Relaxed surfaces of MgSnSb2 (I-42d)

Miller indices refer to the conventional cell with roughly a = 6.6 Å, c = 12.8 Å. A slab's termination, or an adsorbate's site, needn't be the most stable one. Unless it was free, the lattice is the bulk crystal's, which may come from another functional.

A (112) slab (12 Mg, 24 Sb and 12 Sn atoms), relaxed in r2SCAN+rVV10 with the first 16 atoms held:
48
Lattice="7.9124 0 0 0 18.493 0 0 0 22.7657" pbc="T T F"
Sb 5.16 0.005 10.92
Sb 1.204 2.307 10.92
Sb 5.166 4.619 10.912
Sb 1.21 6.94 10.912
Sb 5.16 9.251 10.92
Sb 1.204 11.553 10.92
Sb 5.166 13.865 10.912
Sb 1.21 16.186 10.912
Mg 2.51 0 11.854
Mg 6.466 2.312 11.854
Sn 2.51 4.623 11.854
Sn 6.466 6.935 11.854
Mg 2.51 9.246 11.854
Mg 6.466 11.558 11.854
Sn 2.51 13.87 11.854
Sn 6.466 16.181 11.854
Sb 0.691 3.431 6.425
Sb 0.691 12.677 6.425
Sb 4.228 1.056 6.799
Sb 4.228 10.303 6.799
Mg 6.012 3.238 7.401
Mg 6.012 12.484 7.401
Mg 1.693 5.44 8.071
Mg 1.693 14.686 8.071
Sn 1.787 1.583 8.203
Sb 0.588 8.128 8.17
Sn 1.787 10.829 8.203
Sb 0.588 17.375 8.17
Sb 4.593 5.597 8.276
Sn 5.61 8.345 8.336
Sb 4.593 14.844 8.276
Sn 5.61 17.592 8.336
Sb 2.295 0.035 14.643
Sb 6.296 2.096 14.598
Sb 2.295 9.281 14.643
Sb 6.296 11.343 14.598
Sb 2.498 4.517 14.682
Sb 6.512 6.936 14.679
Sb 2.498 13.764 14.682
Sb 6.512 16.182 14.679
Mg 7.65 4.438 14.98
Mg 3.76 6.993 14.974
Mg 7.65 13.685 14.98
Mg 3.76 16.24 14.974
Sn 3.713 2.207 15.81
Sn 3.713 11.453 15.81
Sn 7.676 9.227 16.01
Sn 7.676 18.473 16.01

A (110) slab (6 Mg, 12 Sb and 6 Sn atoms), relaxed in r2SCAN+rVV10:
24
Lattice="7.9124 0 0 -2.5097 7.5039 0 0 0 25.8875" pbc="T T F"
Sb 2.688 6.641 6.705
Sb -0.086 2.843 7.035
Sn 7.511 0.124 7.699
Mg 2.443 4.026 7.711
Mg 1.668 7.409 9.244
Sn -1.179 3.729 9.479
Sb -1.041 6.559 9.469
Sb 4.093 2.717 9.554
Sb 2.823 6.48 11.676
Sb 0.112 2.762 11.806
Mg -2.435 7.458 11.785
Sn 2.79 3.664 11.878
Sn 1.535 7.416 14.01
Mg -1.18 3.706 14.103
Sb -1.143 6.514 14.082
Sb 4.078 2.728 14.211
Sb 2.838 6.469 16.334
Sb 0.214 2.807 16.418
Sn -2.434 7.481 16.408
Mg 2.923 3.657 16.643
Mg 3.697 0.274 18.176
Sn 6.256 3.875 18.188
Sb -1.341 6.595 18.852
Sb 3.943 2.889 19.182

A (102) slab (10 Mg, 20 Sb and 10 Sn atoms), relaxed in r2SCAN+rVV10:
40
Lattice="6.5383 0 0 0 18.3283 0 0 0 23.492" pbc="T T F"
Sb 1.395 9.17 6.796
Sb 1.548 13.863 6.768
Sb 1.712 18.323 6.941
Sb 1.528 4.476 7.026
Mg 2.878 6.951 7.553
Mg 2.824 11.44 7.554
Sn 2.923 15.94 7.797
Sn 2.999 2.263 7.881
Sn 0.189 9.169 9.292
Sb 5.068 11.471 9.282
Mg 0.269 13.717 9.32
Sb 4.986 6.92 9.405
Mg 0.177 18.243 9.395
Sn 0.082 4.639 9.457
Sb 5.121 2.239 9.63
Sb 5.075 15.972 9.569
Sn 3.445 11.445 11.601
Sb 1.745 4.541 11.746
Mg 3.32 6.894 11.664
Sb 1.712 9.198 11.714
Sb 1.744 13.705 11.746
Mg 3.32 2.187 11.828
Sb 1.712 18.212 11.778
Sn 3.445 15.965 11.89
Sb 5.121 6.842 13.862
Sb 5.075 11.437 13.923
Sn 0.082 4.443 14.034
Sb 4.986 2.161 14.087
Mg 0.177 9.166 14.097
Mg 0.269 13.693 14.171
Sb 5.068 15.939 14.21
Sn 0.189 18.24 14.2
Sn 2.999 6.819 15.611
Sn 2.923 11.47 15.695
Mg 2.878 2.13 15.939
Mg 2.824 15.97 15.938
Sb 1.528 4.605 16.466
Sb 1.712 9.087 16.551
Sb 1.548 13.547 16.724
Sb 1.395 18.239 16.696

A (213) slab (10 Mg, 20 Sb and 10 Sn atoms), relaxed in r2SCAN+rVV10 with the first 14 atoms held:
40
Lattice="7.9124 0 0 2.7014 14.3683 0 0 0 26.0883" pbc="T T F"
Sn 5.211 7.946 11.081
Sb 7.862 12.657 11.388
Sn 9.167 10.177 11.685
Sb 1.204 0.511 11.989
Mg 5.211 12.409 12.288
Sb 5.166 2.745 12.585
Mg 6.466 0.272 12.892
Sb 1.21 4.985 13.191
Sn 2.51 2.503 13.496
Sb 5.16 7.215 13.802
Sn 6.466 4.735 14.099
Sb 9.117 9.437 14.404
Mg 2.51 6.966 14.703
Sb 5.166 11.67 15
Sb 6.617 12.236 6.897
Sb 7.737 0.291 7.692
Mg 4.21 12.484 8.31
Sb 4.002 2.086 8.656
Sn 7.901 13.917 8.746
Sb 4.514 6.471 8.848
Mg 6.832 10.754 9.135
Sn 1.351 1.82 9.557
Mg 1.93 6.405 9.66
Sb 7.839 8.355 10.055
Mg 5.257 4.149 10.151
Sb 8.194 4.348 10.441
Sb 3.912 10.528 10.64
Mg 6.483 9.218 15.357
Sb 8.88 13.937 15.614
Sn 2.448 11.534 15.822
Sb 2.564 1.59 16.218
Mg 7.751 1.668 16.551
Sb 6.564 4.247 16.914
Mg 3.824 3.868 17.022
Sn 6.394 13.374 17.014
Sb 2.648 6.299 17.515
Sn 3.992 8.789 17.537
Sn 7.845 6.587 17.913
Sb 7.252 9.281 18.214
Sb 9.846 10.499 18.493

A (211) slab (8 Mg, 16 Sb and 8 Sn atoms), relaxed in r2SCAN+rVV10 with the first 12 atoms held:
32
Lattice="7.9124 0 0 -0.1917 12.1683 0 0 0 25.3736" pbc="T T F"
Mg 6.466 6.063 10.724
Sb 3.815 6.929 11.074
Mg 5.211 1.714 11.437
Sb 2.56 2.576 11.796
Sn 3.765 9.533 12.149
Sb 1.108 10.403 12.512
Sn 2.51 5.185 12.862
Sb 7.766 6.058 13.216
Mg 1.255 0.836 13.575
Sb 6.517 1.702 13.925
Mg 7.721 8.655 14.288
Sb 5.07 9.518 14.647
Sb 2.625 4.317 7.362
Sn 5.438 4.769 7.404
Sb 0.909 0.094 8.017
Sb 7.4 7.764 8.63
Mg 3.259 11.6 8.647
Mg 1.929 6.53 8.947
Sn 1.283 2.688 9.258
Sb 6.474 3.408 9.641
Sn -0.077 10.22 9.904
Sb 5.228 11.251 10.473
Sn 6.463 4.233 15.101
Sb 3.757 5.261 15.429
Sn 5.148 12.142 15.708
Mg 3.118 8.011 15.948
Sb 2.732 0.904 16.039
Mg 1.971 3.484 16.694
Sb 0.639 8.57 17.092
Sn 0.785 11.273 17.121
Sb 7.294 3.52 17.774
Sb 6.748 0.703 18.114
